Relaxed structures from a DFT study of C on Al's site next to N on O's site in Al2O3 (R-3c)

They can include metastable forms and reference structures, such as a clean host or a free molecule. Learned potentials proposed many of the starting structures, and made any amorphous part.

A periodic cell (Al75CNO113), relaxed in HSE06:
190
Lattice="4.7529 10.9763 -4.3267 7.1293 -9.6043 -4.3267 -11.8822 -1.372 -4.3267" pbc="T T T"
O -0.726 -1.478 -11.913
O 1.653 0.107 -11.88
O -0.937 1.371 -11.887
Al -0.008 0 -11.042
Al -0.01 -2.743 -10.576
Al -2.385 1.371 -10.563
Al 2.375 1.373 -10.539
O -1.642 -5.371 -9.728
O -3.829 -4.13 -9.742
O 0.917 -4.113 -9.738
O -1.659 -2.853 -9.735
O 3.097 -2.861 -9.743
O -4.048 -1.267 -9.726
O 0.718 -1.267 -9.742
O 5.491 -1.265 -9.74
O -1.467 -0.008 -9.741
O 3.304 -0.006 -9.742
O -4.041 1.257 -9.729
O 0.718 1.257 -9.742
O 5.49 1.258 -9.743
O -1.655 2.865 -9.741
O 3.104 2.865 -9.742
O -3.832 4.123 -9.736
O 0.918 4.126 -9.74
O -1.646 5.379 -9.735
Al -4.749 -5.501 -8.898
Al 0.003 -5.474 -8.878
Al -2.388 -1.363 -8.896
Al 2.37 -1.365 -8.893
Al 7.125 -1.387 -8.894
Al 0.006 2.745 -8.891
Al 4.748 2.737 -8.895
Al -4.764 2.752 -8.901
Al -2.368 6.841 -8.87
Al -4.76 -8.24 -8.396
Al -2.38 -4.111 -8.413
Al 2.38 -4.113 -8.414
Al -4.792 0.002 -8.416
Al 0.009 0.01 -8.397
Al 4.738 0.004 -8.397
Al 9.493 -0.005 -8.407
Al -2.378 4.109 -8.413
Al 2.379 4.102 -8.394
Al -4.74 8.237 -8.381
O -0.918 -9.602 -7.554
O -3.11 -8.343 -7.555
O -5.482 -6.746 -7.577
O -0.727 -6.734 -7.557
O -3.3 -5.488 -7.578
O 1.456 -5.482 -7.568
O -5.482 -4.22 -7.573
O -0.732 -4.215 -7.566
O 4.033 -4.244 -7.577
O 6.417 -2.654 -7.574
O -3.123 -2.628 -7.576
O 1.642 -2.642 -7.568
O -0.932 -1.365 -7.565
O 3.848 -1.418 -7.621
O 8.588 -1.387 -7.573
O -5.769 -1.33 -7.56
O -3.136 -0.116 -7.575
O 1.653 -0.127 -7.595
O 6.399 -0.123 -7.565
O -5.522 1.482 -7.568
O -0.78 1.492 -7.623
O 4.037 1.494 -7.598
O 8.766 1.478 -7.564
O -3.321 2.742 -7.578
O 1.438 2.747 -7.594
O 6.22 2.747 -7.57
O -5.486 4.011 -7.573
O -0.737 4.013 -7.568
O 4.059 4.044 -7.627
O 8.769 4.008 -7.569
O -7.861 5.606 -7.575
O -3.103 5.596 -7.57
O 1.659 5.605 -7.564
O -5.676 6.866 -7.581
O -0.911 6.855 -7.564
O -3.094 8.114 -7.562
Al -7.128 -6.858 -6.728
Al -2.379 -6.852 -6.714
Al 2.374 -6.861 -6.729
Al 4.759 -2.757 -6.746
Al 9.506 -2.764 -6.735
Al -4.764 -2.739 -6.735
Al -0.002 -2.732 -6.726
Al -7.135 1.434 -6.679
Al -2.391 1.371 -6.745
Al 7.117 1.367 -6.726
Al -4.756 5.492 -6.729
Al 0.011 5.479 -6.722
Al 4.755 5.498 -6.741
Al -2.37 9.601 -6.713
Al 2.377 1.374 -6.562
Al 4.754 -5.496 -6.252
Al -2.389 -1.369 -6.255
Al 2.385 -1.37 -6.279
Al 7.13 -1.383 -6.253
Al -0.006 2.737 -6.275
Al -4.754 2.754 -6.251
Al 4.751 2.757 -6.283
Al 7.134 6.864 -6.252
Al 2.38 -9.611 -6.248
Al -4.75 -5.483 -6.247
Al 0 -5.479 -6.237
Al -7.109 -1.423 -6.197
Al -9.491 2.752 -6.232
Al -2.371 6.854 -6.235
Al 2.387 6.854 -6.243
O 3.155 0.036 -5.529
O 0.822 1.355 -5.541
O 3.151 2.716 -5.545
O 3.102 -8.123 -5.41
O 0.929 -6.86 -5.416
O 5.669 -6.873 -5.405
O -1.651 -5.586 -5.413
O 3.108 -5.6 -5.408
O 7.863 -5.625 -5.416
O -8.768 -3.999 -5.398
O -4.018 -3.998 -5.407
O 0.73 -3.986 -5.402
O 5.489 -4.019 -5.412
O -6.201 -2.767 -5.397
O 3.308 -2.756 -5.417
O -1.453 -2.722 -5.399
O -8.75 -1.48 -5.367
O -4.047 -1.481 -5.423
O 0.744 -1.453 -5.38
O 5.489 -1.505 -5.41
O -6.435 0.112 -5.436
O -1.681 0.112 -5.413
O -3.854 1.37 -5.413
O 5.641 1.375 -5.383
O -6.398 2.642 -5.391
O -1.671 2.628 -5.417
O -4.028 4.229 -5.409
O 0.738 4.201 -5.383
O 5.494 4.249 -5.425
O -1.446 5.48 -5.404
O 3.31 5.495 -5.403
O 0.742 6.737 -5.402
O 5.489 6.771 -5.414
O 3.116 8.358 -5.421
O 0.919 9.593 -5.408
O -8.578 1.397 -5.349
Al 4.673 -0.028 -4.653
Al 0.001 0.085 -4.653
Al -2.363 -4.113 -4.564
Al 2.385 -4.108 -4.575
Al -4.767 0.001 -4.572
Al 2.432 4.016 -4.602
Al -2.375 4.109 -4.571
Al 4.76 8.245 -4.572
Al 4.732 -8.226 -4.546
Al -9.508 0.006 -4.503
Al 2.368 -6.853 -4.088
Al -4.743 -2.751 -4.081
Al 0.019 -2.71 -4.087
Al 4.758 -2.746 -4.099
Al -7.14 1.384 -4.051
Al -2.388 1.369 -4.097
Al 0.024 5.456 -4.087
Al 4.75 5.497 -4.1
O 1.656 -5.35 -3.252
O -5.484 -1.261 -3.259
O -5.482 1.256 -3.252
O -0.91 -4.089 -3.245
O 3.837 -4.105 -3.242
O -3.091 -2.844 -3.249
O 1.669 -2.808 -3.242
O -0.645 -1.202 -3.231
O 4.026 -1.236 -3.238
O -3.297 -0.008 -3.249
O 1.704 0.265 -3.174
O -0.727 1.236 -3.238
O 3.701 1.344 -3.189
C 2.355 1.445 -3.202
N 1.744 2.581 -3.173
O -3.106 2.846 -3.244
O -0.911 4.091 -3.244
O 3.851 4.127 -3.233
O 1.659 5.306 -3.231
Al -2.367 -1.37 -2.407
Al 2.427 -1.381 -2.357
Al -0.021 2.714 -2.393
Al -0.062 0.018 -1.866
O 0.942 -1.336 -1.11
O -1.679 -0.109 -1.068
O 0.704 1.451 -1.019

A periodic cell (Al75CNO113, charge -2), relaxed in HSE06:
190
Lattice="4.7529 10.9763 -4.3267 7.1293 -9.6043 -4.3267 -11.8822 -1.372 -4.3267" pbc="T T T"
O -0.742 -1.491 -11.883
O 1.645 0.112 -11.898
O -0.931 1.371 -11.89
Al -0.002 -0.006 -11.05
Al 0 -2.746 -10.571
Al -2.376 1.373 -10.567
Al 2.376 1.369 -10.584
O 3.3 -0.001 -9.753
O 0.724 1.259 -9.756
O 3.102 2.86 -9.755
O -1.644 -5.366 -9.727
O -3.833 -4.115 -9.732
O 0.917 -4.121 -9.733
O -1.65 -2.857 -9.732
O 3.097 -2.861 -9.744
O -4.016 -1.262 -9.739
O 0.724 -1.266 -9.744
O 5.483 -1.263 -9.742
O -1.458 -0.006 -9.742
O -4.016 1.262 -9.733
O 5.481 1.261 -9.743
O -1.649 2.871 -9.75
O -3.831 4.124 -9.738
O 0.917 4.121 -9.749
O -1.651 5.385 -9.735
Al -4.762 -5.484 -8.887
Al 0.008 -5.491 -8.887
Al -2.375 -1.366 -8.883
Al 2.373 -1.362 -8.894
Al 7.117 -1.377 -8.882
Al -4.745 2.74 -8.895
Al 0.008 2.742 -8.903
Al 4.745 2.741 -8.9
Al -2.383 6.87 -8.895
Al -4.75 -8.236 -8.39
Al -2.371 -4.113 -8.409
Al 2.377 -4.112 -8.415
Al -4.781 -0.027 -8.398
Al 0.013 0.012 -8.399
Al 4.733 0.011 -8.398
Al 9.499 -0.003 -8.408
Al -2.375 4.122 -8.419
Al 2.381 4.098 -8.404
Al -4.765 8.23 -8.426
O -0.925 -9.605 -7.573
O -3.103 -8.341 -7.573
O -5.484 -6.75 -7.567
O -0.724 -6.748 -7.576
O -3.295 -5.488 -7.575
O 1.46 -5.489 -7.575
O -5.477 -4.237 -7.568
O -0.722 -4.229 -7.573
O 4.023 -4.23 -7.573
O -3.084 -2.641 -7.564
O 1.642 -2.647 -7.579
O 6.406 -2.641 -7.568
O -5.595 -1.419 -7.554
O -0.919 -1.369 -7.572
O 3.843 -1.414 -7.634
O 8.577 -1.371 -7.566
O -3.107 -0.116 -7.57
O 1.652 -0.126 -7.606
O 6.397 -0.115 -7.571
O -5.447 1.504 -7.567
O -0.781 1.501 -7.644
O 4.037 1.504 -7.602
O 8.771 1.483 -7.568
O 6.227 2.748 -7.579
O -3.292 2.756 -7.574
O 1.434 2.751 -7.606
O -5.477 4.012 -7.572
O -0.736 4.023 -7.577
O 8.774 4.008 -7.571
O 4.067 4.053 -7.647
O -7.858 5.594 -7.565
O -3.105 5.601 -7.572
O 1.652 5.594 -7.57
O -5.676 6.852 -7.558
O -0.923 6.857 -7.568
O -3.109 8.118 -7.573
Al -7.136 -6.853 -6.733
Al -2.374 -6.858 -6.727
Al 2.377 -6.861 -6.731
Al -4.731 -2.754 -6.726
Al 0.003 -2.74 -6.72
Al 4.75 -2.73 -6.728
Al 9.498 -2.735 -6.73
Al -7.112 1.365 -6.745
Al -2.374 1.368 -6.736
Al 7.124 1.37 -6.716
Al -4.752 5.49 -6.728
Al 0.002 5.49 -6.725
Al 4.761 5.499 -6.746
Al -2.38 9.603 -6.728
Al 2.373 1.379 -6.544
Al -4.756 -5.489 -6.25
Al 4.732 -5.468 -6.251
Al 2.374 -1.367 -6.274
Al -7.093 -1.347 -6.267
Al -4.747 2.742 -6.254
Al -0.016 2.748 -6.291
Al 4.772 2.754 -6.288
Al 2.374 6.868 -6.254
Al 7.13 6.875 -6.254
Al 2.368 -9.601 -6.246
Al 0.001 -5.487 -6.246
Al -2.363 -1.361 -6.233
Al 7.107 -1.364 -6.228
Al -9.501 2.777 -6.228
Al -2.379 6.861 -6.248
O 3.154 0.042 -5.56
O 0.784 1.346 -5.586
O 3.146 2.789 -5.601
O 3.106 -8.12 -5.405
O 0.929 -6.863 -5.422
O 5.642 -6.848 -5.387
O -1.655 -5.596 -5.423
O 3.098 -5.596 -5.409
O 7.846 -5.596 -5.39
O -8.778 -4.004 -5.406
O -4.023 -4.012 -5.406
O 0.724 -4.013 -5.408
O 5.48 -4.003 -5.409
O -1.462 -2.755 -5.415
O 3.292 -2.757 -5.423
O -6.202 -2.745 -5.399
O -8.78 -1.483 -5.41
O -4.006 -1.491 -5.382
O 0.72 -1.502 -5.416
O 5.468 -1.476 -5.403
O -1.647 0.116 -5.402
O -8.586 1.385 -5.403
O -3.831 1.373 -5.405
O 5.686 1.383 -5.416
O -6.398 2.639 -5.412
O -1.665 2.646 -5.423
O -4.028 4.228 -5.408
O 0.727 4.23 -5.404
O 5.499 4.243 -5.421
O -1.458 5.488 -5.402
O 3.314 5.522 -5.418
O 0.727 6.746 -5.403
O 5.485 6.753 -5.406
O 3.086 8.335 -5.386
O 0.908 9.602 -5.402
O -6.373 0.119 -5.347
Al 2.434 4.106 -4.655
Al 4.743 -8.24 -4.553
Al -2.372 -4.12 -4.566
Al 2.371 -4.104 -4.564
Al -9.513 -0.006 -4.589
Al -4.741 -0.002 -4.552
Al 0.107 0.056 -4.566
Al 4.601 0.093 -4.556
Al -2.379 4.11 -4.567
Al 4.742 8.222 -4.552
Al 2.375 -6.856 -4.09
Al -4.761 -2.745 -4.086
Al -0.01 -2.709 -4.075
Al 4.752 -2.705 -4.095
Al -7.123 1.362 -4.091
Al -2.366 1.356 -4.1
Al 0.011 5.473 -4.08
Al 4.764 5.488 -4.094
C 2.097 1.853 -3.719
O 3.834 4.122 -3.255
O 1.66 -5.375 -3.248
O -0.925 -4.108 -3.25
O 3.84 -4.106 -3.25
O -3.127 -2.873 -3.233
O 1.647 -2.876 -3.24
O -5.48 -1.267 -3.232
O -0.823 -1.308 -3.234
O 4.016 -1.256 -3.246
O 1.289 -0.176 -3.178
O -3.314 0.004 -3.235
O 4.263 1.247 -3.179
O -5.48 1.268 -3.231
O -0.764 1.261 -3.229
N 1.602 2.828 -3.201
O -3.107 2.854 -3.246
O -0.931 4.113 -3.233
O 1.658 5.373 -3.24
Al -2.41 -1.381 -2.398
Al 2.368 -1.343 -2.428
Al -0.102 2.716 -2.337
Al -0.019 -0.061 -1.931
O -1.666 -0.119 -1.065
O 0.689 1.474 -1.056
O 0.902 -1.4 -1.021

A periodic cell (Al75CNO113), relaxed in DD-r2SCAN (32.2% exact exchange):
190
Lattice="4.7188 10.8976 -4.2966 7.0782 -9.5354 -4.2966 -11.797 -1.3622 -4.2966" pbc="T T T"
O -0.72 -1.469 -11.83
O 1.642 0.104 -11.798
O -0.928 1.359 -11.804
Al -0.006 -0.002 -10.964
Al -0.008 -2.726 -10.502
Al -2.366 1.359 -10.49
Al 2.36 1.361 -10.466
O -1.628 -5.335 -9.66
O -3.801 -4.102 -9.673
O 0.911 -4.086 -9.67
O -1.645 -2.834 -9.667
O 3.077 -2.841 -9.675
O -4.016 -1.26 -9.657
O 0.715 -1.26 -9.673
O 5.453 -1.258 -9.672
O -1.456 -0.01 -9.672
O 3.281 -0.008 -9.674
O -4.01 1.247 -9.661
O 0.715 1.247 -9.673
O 5.452 1.247 -9.674
O -1.641 2.841 -9.673
O 3.084 2.842 -9.674
O -3.804 4.092 -9.667
O 0.912 4.094 -9.671
O -1.633 5.339 -9.667
Al -4.713 -5.463 -8.835
Al 0.005 -5.437 -8.815
Al -2.369 -1.356 -8.832
Al 2.355 -1.357 -8.83
Al 7.075 -1.378 -8.83
Al -4.728 2.73 -8.837
Al 0.008 2.723 -8.828
Al 4.716 2.716 -8.831
Al -2.35 6.791 -8.807
Al -2.361 -4.083 -8.355
Al 2.364 -4.086 -8.355
Al -4.755 0 -8.357
Al -2.359 4.078 -8.355
Al -4.724 -8.183 -8.337
Al 0.01 0.009 -8.339
Al 4.706 0.001 -8.339
Al 9.427 -0.007 -8.349
Al 2.364 4.071 -8.336
Al -4.705 8.176 -8.324
O 3.822 -1.409 -7.566
O -0.772 1.479 -7.569
O 4.031 4.013 -7.572
O -0.909 -9.535 -7.501
O -3.086 -8.285 -7.502
O -5.441 -6.7 -7.523
O -0.72 -6.689 -7.505
O -3.274 -5.45 -7.525
O 1.448 -5.445 -7.515
O -5.442 -4.19 -7.52
O -0.725 -4.187 -7.513
O 4.005 -4.214 -7.523
O -3.099 -2.612 -7.522
O 1.632 -2.626 -7.515
O 6.372 -2.637 -7.52
O -0.923 -1.357 -7.512
O 8.529 -1.378 -7.519
O -5.725 -1.322 -7.506
O -3.111 -0.116 -7.521
O 1.643 -0.127 -7.542
O 6.354 -0.123 -7.512
O -5.48 1.468 -7.515
O 4.009 1.48 -7.544
O 8.704 1.465 -7.511
O -3.294 2.72 -7.524
O 1.431 2.725 -7.541
O 6.178 2.725 -7.517
O -5.445 3.981 -7.519
O -0.73 3.983 -7.515
O 8.707 3.978 -7.516
O -7.803 5.563 -7.522
O -3.08 5.553 -7.516
O 1.649 5.562 -7.512
O -5.633 6.815 -7.528
O -0.902 6.804 -7.511
O -3.071 8.055 -7.51
Al -7.076 -6.811 -6.68
Al -2.36 -6.805 -6.667
Al 2.359 -6.814 -6.681
Al -4.728 -2.721 -6.687
Al 0 -2.714 -6.678
Al 4.726 -2.738 -6.697
Al 9.439 -2.746 -6.687
Al -2.372 1.359 -6.696
Al 7.068 1.355 -6.678
Al 0.013 5.438 -6.674
Al -4.72 5.45 -6.681
Al 4.723 5.456 -6.692
Al -2.352 9.53 -6.666
Al -7.081 1.42 -6.633
Al 2.362 1.363 -6.516
Al 2.364 -9.544 -6.204
Al 4.72 -5.458 -6.209
Al -4.714 -5.445 -6.204
Al 0.002 -5.442 -6.194
Al -7.058 -1.414 -6.154
Al -2.369 -1.361 -6.211
Al 2.368 -1.362 -6.235
Al 7.08 -1.375 -6.209
Al -9.42 2.731 -6.188
Al -4.718 2.732 -6.208
Al -0.003 2.716 -6.231
Al 4.719 2.735 -6.239
Al -2.352 6.803 -6.192
Al 2.372 6.803 -6.2
Al 7.085 6.812 -6.209
O 3.133 0.034 -5.487
O 0.817 1.343 -5.501
O 3.131 2.695 -5.504
O 3.081 -8.067 -5.372
O 0.924 -6.813 -5.378
O 5.629 -6.825 -5.366
O 3.087 -5.561 -5.37
O 7.809 -5.586 -5.378
O -1.637 -5.548 -5.374
O -8.704 -3.972 -5.36
O -3.988 -3.972 -5.369
O 0.727 -3.961 -5.364
O 5.451 -3.992 -5.373
O -6.156 -2.749 -5.358
O -1.442 -2.705 -5.361
O 3.285 -2.738 -5.379
O -4.016 -1.472 -5.384
O 5.451 -1.494 -5.371
O -6.387 0.108 -5.397
O -1.665 0.108 -5.373
O -3.825 1.358 -5.375
O -6.35 2.621 -5.354
O -1.656 2.608 -5.378
O -3.997 4.196 -5.37
O 5.457 4.216 -5.387
O -1.436 5.439 -5.365
O 3.286 5.453 -5.364
O 0.738 6.688 -5.363
O 5.451 6.721 -5.376
O 3.095 8.295 -5.382
O 0.913 9.523 -5.37
O -8.688 -1.469 -5.332
O 0.74 -1.446 -5.343
O -8.515 1.384 -5.314
O 5.603 1.364 -5.346
O 0.734 4.17 -5.347
Al 4.64 -0.026 -4.615
Al 0.007 0.081 -4.616
Al 2.415 3.986 -4.57
Al 4.699 -8.17 -4.513
Al -2.345 -4.085 -4.531
Al 2.37 -4.081 -4.541
Al -9.438 0.004 -4.47
Al -4.731 -0.001 -4.539
Al -2.356 4.077 -4.538
Al 4.727 8.183 -4.539
Al 2.353 -6.806 -4.059
Al -4.708 -2.734 -4.052
Al 0.019 -2.694 -4.058
Al 4.725 -2.727 -4.071
Al -2.368 1.356 -4.068
Al 0.025 5.416 -4.059
Al 4.717 5.455 -4.072
Al -7.086 1.372 -4.025
O 1.645 -5.315 -3.229
O -0.901 -4.062 -3.221
O 3.812 -4.077 -3.219
O -3.068 -2.825 -3.225
O 1.658 -2.791 -3.219
O -5.444 -1.255 -3.235
O -0.639 -1.197 -3.206
O 3.998 -1.231 -3.214
O -3.27 -0.01 -3.225
O 1.69 0.256 -3.157
O -5.442 1.245 -3.229
O -0.72 1.226 -3.214
O 3.679 1.329 -3.171
C 2.338 1.431 -3.187
N 1.732 2.559 -3.156
O -3.082 2.823 -3.221
O -0.902 4.06 -3.221
O 3.826 4.095 -3.209
O 1.648 5.267 -3.208
Al -2.348 -1.362 -2.389
Al -0.021 2.693 -2.374
Al 2.409 -1.373 -2.341
Al -0.06 0.016 -1.853
O 0.935 -1.329 -1.101
O -1.665 -0.11 -1.06
O 0.702 1.438 -1.013

A periodic cell (Al75CNO113, charge -2), relaxed in DD-r2SCAN (32.2% exact exchange):
190
Lattice="4.7188 10.8976 -4.2966 7.0782 -9.5354 -4.2966 -11.797 -1.3622 -4.2966" pbc="T T T"
O -0.736 -1.48 -11.802
O 1.633 0.11 -11.817
O -0.923 1.361 -11.809
Al -0.002 -0.007 -10.974
Al 0.001 -2.726 -10.499
Al -2.359 1.363 -10.496
Al 2.36 1.359 -10.512
O -1.631 -5.328 -9.66
O -3.806 -4.086 -9.665
O 0.911 -4.092 -9.666
O -1.637 -2.836 -9.665
O 3.076 -2.84 -9.677
O -3.986 -1.254 -9.673
O 0.72 -1.258 -9.677
O 5.444 -1.255 -9.675
O -1.447 -0.006 -9.675
O 3.276 -0.002 -9.686
O -3.986 1.253 -9.667
O 0.719 1.25 -9.689
O 5.442 1.252 -9.675
O -1.636 2.849 -9.683
O 3.081 2.838 -9.688
O -3.804 4.094 -9.671
O 0.91 4.091 -9.682
O -1.638 5.347 -9.669
Al 0.008 -5.452 -8.825
Al -4.727 -5.445 -8.826
Al -2.358 -1.357 -8.821
Al 2.356 -1.353 -8.832
Al 7.066 -1.367 -8.82
Al -4.71 2.72 -8.833
Al 0.008 2.721 -8.841
Al 4.712 2.721 -8.838
Al -2.365 6.82 -8.834
Al -2.353 -4.084 -8.352
Al 2.36 -4.083 -8.359
Al 9.431 -0.003 -8.351
Al -2.358 4.092 -8.362
Al -4.731 8.171 -8.369
Al -4.715 -8.178 -8.334
Al -4.746 -0.026 -8.342
Al 0.013 0.011 -8.342
Al 4.699 0.01 -8.341
Al 2.364 4.068 -8.348
O 3.816 -1.404 -7.58
O 1.641 -0.125 -7.553
O -0.775 1.489 -7.591
O 1.425 2.73 -7.554
O 4.038 4.023 -7.593
O -0.917 -9.537 -7.521
O -3.081 -8.281 -7.522
O -5.445 -6.703 -7.516
O -0.718 -6.701 -7.524
O -3.27 -5.449 -7.524
O 1.451 -5.45 -7.523
O -5.437 -4.206 -7.517
O -0.716 -4.199 -7.521
O 3.994 -4.199 -7.521
O -3.062 -2.623 -7.513
O 1.63 -2.629 -7.528
O 6.359 -2.623 -7.516
O -5.553 -1.41 -7.504
O -0.911 -1.359 -7.521
O 8.517 -1.362 -7.514
O -3.084 -0.115 -7.518
O 6.351 -0.114 -7.519
O -5.407 1.492 -7.515
O 4.007 1.492 -7.55
O 8.708 1.471 -7.516
O -3.267 2.736 -7.522
O 6.183 2.728 -7.528
O -5.438 3.984 -7.521
O -0.73 3.994 -7.526
O 8.711 3.979 -7.519
O -7.802 5.553 -7.514
O -3.083 5.559 -7.52
O 1.64 5.553 -7.518
O -5.634 6.803 -7.506
O -0.916 6.807 -7.516
O -3.087 8.06 -7.521
Al -7.084 -6.804 -6.687
Al -2.357 -6.81 -6.681
Al 2.36 -6.812 -6.684
Al -4.697 -2.735 -6.68
Al 0.003 -2.722 -6.674
Al 4.715 -2.71 -6.681
Al 9.431 -2.715 -6.684
Al -7.059 1.356 -6.698
Al -2.357 1.357 -6.689
Al 7.073 1.36 -6.67
Al -4.718 5.45 -6.682
Al 0.002 5.449 -6.678
Al 4.727 5.459 -6.699
Al -2.363 9.533 -6.681
Al 2.356 1.368 -6.501
Al 2.351 -9.532 -6.204
Al -4.722 -5.45 -6.209
Al 0.001 -5.449 -6.205
Al 4.698 -5.429 -6.209
Al -2.346 -1.353 -6.192
Al 2.357 -1.357 -6.231
Al 7.056 -1.355 -6.187
Al -7.042 -1.338 -6.225
Al -4.711 2.722 -6.212
Al -0.015 2.727 -6.248
Al 4.737 2.732 -6.244
Al -9.431 2.758 -6.186
Al -2.361 6.811 -6.206
Al 2.358 6.818 -6.212
Al 7.079 6.825 -6.212
O 3.123 2.769 -5.561
O 3.132 0.041 -5.519
O 0.778 1.335 -5.546
O 3.084 -8.063 -5.368
O 0.922 -6.815 -5.385
O 5.601 -6.799 -5.351
O -1.642 -5.556 -5.386
O 3.077 -5.556 -5.372
O 7.79 -5.556 -5.354
O -8.714 -3.976 -5.369
O -3.994 -3.985 -5.37
O 0.72 -3.986 -5.371
O 5.441 -3.975 -5.372
O -6.158 -2.726 -5.362
O -1.452 -2.737 -5.379
O 3.268 -2.737 -5.386
O -8.717 -1.472 -5.374
O 0.714 -1.493 -5.381
O 5.43 -1.465 -5.366
O -1.635 0.113 -5.366
O -8.524 1.375 -5.366
O -3.803 1.362 -5.368
O 5.646 1.372 -5.38
O -6.35 2.62 -5.375
O -1.651 2.627 -5.386
O -3.997 4.197 -5.371
O 0.722 4.2 -5.369
O 5.461 4.211 -5.384
O -1.448 5.448 -5.366
O 3.29 5.482 -5.381
O 0.722 6.698 -5.366
O 5.446 6.704 -5.369
O 0.901 9.532 -5.365
O -3.977 -1.481 -5.346
O -6.326 0.116 -5.311
O 3.064 8.274 -5.349
Al -9.444 -0.007 -4.557
Al 2.416 4.079 -4.623
Al 4.71 -8.182 -4.522
Al -2.355 -4.092 -4.535
Al 2.354 -4.075 -4.532
Al -4.706 -0.003 -4.52
Al 0.104 0.052 -4.536
Al 4.571 0.091 -4.524
Al -2.361 4.081 -4.535
Al 4.709 8.162 -4.521
Al 2.359 -6.808 -4.063
Al -4.726 -2.726 -4.059
Al 4.719 -2.686 -4.068
Al -2.349 1.346 -4.073
Al -7.071 1.352 -4.064
Al 0.011 5.435 -4.054
Al 4.73 5.448 -4.067
Al -0.009 -2.692 -4.049
C 2.083 1.84 -3.686
O 1.648 -5.338 -3.226
O -0.917 -4.08 -3.228
O 3.814 -4.078 -3.228
O -3.104 -2.853 -3.211
O 1.635 -2.857 -3.218
O -5.44 -1.259 -3.21
O -0.819 -1.301 -3.214
O 3.989 -1.249 -3.224
O 1.278 -0.182 -3.159
O -3.29 0.003 -3.213
O 4.238 1.239 -3.158
O -5.44 1.258 -3.209
O -0.759 1.252 -3.207
O -3.085 2.832 -3.224
N 1.59 2.81 -3.183
O -0.924 4.083 -3.211
O 3.808 4.093 -3.233
O 1.646 5.336 -3.219
Al -2.393 -1.372 -2.382
Al 2.352 -1.335 -2.412
Al -0.102 2.696 -2.322
Al -0.019 -0.062 -1.92
O -1.654 -0.118 -1.059
O 0.685 1.462 -1.051
O 0.895 -1.39 -1.015
